Relaxed structures from a DFT study of S at the asymmetric 35.4° grain boundary (1 -4 1)/(-11 -4 5) (Σ27) in L12 Al3Sc

They can include metastable forms and reference structures, such as a clean host or a free molecule. Learned potentials proposed many of the starting structures, and made any amorphous part.

The guest in the perfect crystal (Al108SSc36), relaxed in r2SCAN:
145
Lattice="14.7345 0 0 -5.6671 13.6011 0 4.5337 6.8005 12.2598" pbc="T T T"
Sc 0.027 0.026 0.002
Al 2.834 0.568 0.002
S 10.201 0.569 -0.001
Sc 5.64 1.11 0.002
Al 8.285 1.843 0.005
Sc 11.499 2.51 0
Al -0.48 2.873 0.002
Sc 2.301 3.406 0.002
Al 5.119 3.956 0.002
Sc 7.946 4.57 0.002
Al 10.771 5.193 0.002
Sc -1.13 5.673 0.002
Al 1.707 6.232 0.003
Sc 4.543 6.771 0.002
Al 7.368 7.368 0.002
Sc 10.192 7.967 0.002
Al -1.706 8.506 0.001
Sc 1.13 9.065 0.002
Al 3.964 9.544 0.002
Sc 6.789 10.167 0.002
Al 9.616 10.781 0.002
Sc -2.3 11.331 0.002
Al 0.482 11.865 0.002
Sc 3.237 12.229 0.004
Al 6.449 12.893 0.002
Al 13.077 1.156 2.068
Al 1.151 1.711 2.054
Al 3.969 2.265 2.054
Al 6.793 2.84 2.08
Al 9.638 3.449 2.068
Al 12.512 4.033 2.094
Al 0.589 4.551 2.055
Al 3.407 5.098 2.056
Al 6.238 5.669 2.054
Al 9.07 6.254 2.054
Al 11.907 6.827 2.054
Al 0.001 7.368 2.053
Al 2.828 7.91 2.055
Al 5.665 8.483 2.054
Al 8.497 9.069 2.054
Al 11.328 9.64 2.055
Al -0.588 10.187 2.055
Al 2.223 10.704 2.095
Al 5.097 11.289 2.068
Al 7.943 11.897 2.079
Al 10.766 12.472 2.054
Al -1.151 13.026 2.054
Al 1.658 13.581 2.069
Al 4.532 14.168 2.302
Sc 11.354 2.298 4.098
Al 14.185 2.844 4.097
Sc 2.276 3.402 4.095
Al 5.1 3.969 4.097
Sc 7.93 4.544 4.097
Al 10.77 5.121 4.097
Sc 13.613 5.686 4.114
Al 1.709 6.229 4.096
Sc 4.537 6.795 4.095
Al 7.368 7.368 4.092
Sc 10.198 7.943 4.095
Al 13.026 8.508 4.096
Sc 1.122 9.051 4.114
Al 3.965 9.616 4.097
Sc 6.804 10.193 4.097
Al 9.636 10.768 4.097
Sc 12.459 11.335 4.095
Al 0.55 11.893 4.097
Sc 3.381 12.439 4.098
Al 6.262 13.017 4.099
Sc 9.078 13.603 4.097
Al -2.834 14.169 4.092
Sc -0.01 14.736 4.097
Al 2.806 15.321 4.099
Al 9.628 3.408 6.129
Al 12.468 3.968 6.132
Al 15.308 4.528 6.135
Al 3.408 5.097 6.13
Al 6.236 5.671 6.132
Al 9.064 6.237 6.132
Al 11.892 6.805 6.135
Al 2.843 7.932 6.135
Al 5.67 8.5 6.132
Al 8.499 9.066 6.132
Al 11.327 9.64 6.13
Al 14.161 10.209 6.135
Al 2.267 10.769 6.132
Al 5.107 11.329 6.129
Al 7.941 11.898 6.134
Al 10.769 12.472 6.132
Al -1.136 13.038 6.132
Al 1.692 13.606 6.129
Al 4.534 14.169 6.108
Al 7.376 14.733 6.129
Al 10.205 15.301 6.131
Al -1.702 15.867 6.132
Al 1.126 16.441 6.134
Al 14.734 7.369 6.156
Sc 3.412 12.487 8.15
Sc 5.655 15.852 8.15
Sc 7.925 4.535 8.169
Al 10.751 5.093 8.167
Sc 13.581 5.638 8.165
Al 16.463 6.217 8.165
Sc 4.544 6.802 8.166
Al 7.368 7.368 8.172
Sc 10.191 7.935 8.167
Al 13.007 8.52 8.166
Sc 1.154 9.1 8.165
Al 3.984 9.645 8.166
Sc 6.809 10.203 8.169
Al 9.633 10.77 8.167
Sc 12.464 11.345 8.167
Al 0.569 11.922 8.167
Al 6.243 13.03 8.168
Sc 9.071 13.595 8.169
Al 11.901 14.17 8.172
Sc -0.003 14.743 8.168
Al 2.825 15.309 8.168
Al 8.499 16.417 8.167
Sc 11.338 16.993 8.166
Al -0.566 17.568 8.166
Al 14.737 7.369 9.96
Al 6.232 5.672 10.209
Al 9.05 6.226 10.21
Al 11.858 6.78 10.195
Al 2.877 7.958 10.194
Al 5.685 8.512 10.21
Al 8.502 9.066 10.21
Al 11.327 9.64 10.185
Al 14.172 10.25 10.195
Al 2.311 10.834 10.169
Al 5.122 11.351 10.209
Al 7.94 11.898 10.208
Al 10.772 12.469 10.21
Al 13.604 13.055 10.209
Al 1.706 13.628 10.209
Al 4.533 14.17 10.211
Al 7.362 14.711 10.21
Al 10.198 15.284 10.21
Al 13.031 15.869 10.209
Al 1.127 16.44 10.208
Al 3.945 16.987 10.209
Al 6.758 17.506 10.171
Al 9.631 18.089 10.195
Al 12.476 18.698 10.184
